Relaxed structures: P63mc GaN(11-20) on Cmc21 Ca3Ti2O7(100)

1 cell of GaN(11-20) on 1 of Ca3Ti2O7(100), with [0001] along [010]; the film is strained by +4.2% and −1.4% in the plane and −0.4% along its normal. The learned potential PET-MAD placed the film on the substrate, for up to three pairs of terminations. DFT then relaxed up to 6 Å on each side of the interface, with the rest of the substrate held and the rest of the film rigid, and the same atoms of each slab alone.

The strained slab of P63mc GaN(11-20) alone (24 Ga and 24 N atoms), relaxed in r2SCAN+rVV10:
48
Lattice="5.3996 0 0 0 5.4357 0 0 0 30.72" pbc="T T F"
N 1.821 3.379 6.672
N 4.521 5.183 6.673
Ga 3.643 3.564 6.876
Ga 0.943 4.999 6.876
N 1.791 0.656 8.223
Ga 3.787 0.673 8.188
Ga 1.087 2.454 8.188
N 4.491 2.471 8.223
N 1.778 3.363 9.817
Ga 3.779 3.379 9.834
Ga 1.08 5.184 9.834
N 4.479 5.2 9.818
N 1.784 0.656 11.401
Ga 3.782 0.655 11.396
Ga 1.083 2.472 11.395
N 4.484 2.472 11.401
N 1.782 3.372 12.979
Ga 3.78 3.374 12.98
Ga 1.079 5.19 12.979
N 4.482 5.192 12.98
N 1.782 0.654 14.564
Ga 3.78 0.656 14.565
Ga 1.079 2.472 14.564
N 4.482 2.474 14.565
N 1.782 3.372 16.149
Ga 1.079 5.19 16.149
Ga 3.78 3.374 16.15
N 4.482 5.192 16.15
N 1.782 0.654 17.734
Ga 3.78 0.656 17.735
Ga 1.079 2.472 17.734
N 4.482 2.474 17.735
N 1.782 3.372 19.32
Ga 3.78 3.374 19.321
Ga 1.079 5.19 19.32
N 4.482 5.192 19.32
N 1.775 0.644 20.905
Ga 3.774 0.663 20.88
Ga 1.074 2.464 20.879
N 4.474 2.483 20.906
N 1.785 3.37 22.496
Ga 3.783 3.393 22.529
Ga 1.083 5.169 22.529
N 4.485 5.191 22.495
Ga 3.642 0.85 23.838
Ga 0.941 2.276 23.838
N 1.821 0.657 24.049
N 4.52 2.47 24.05
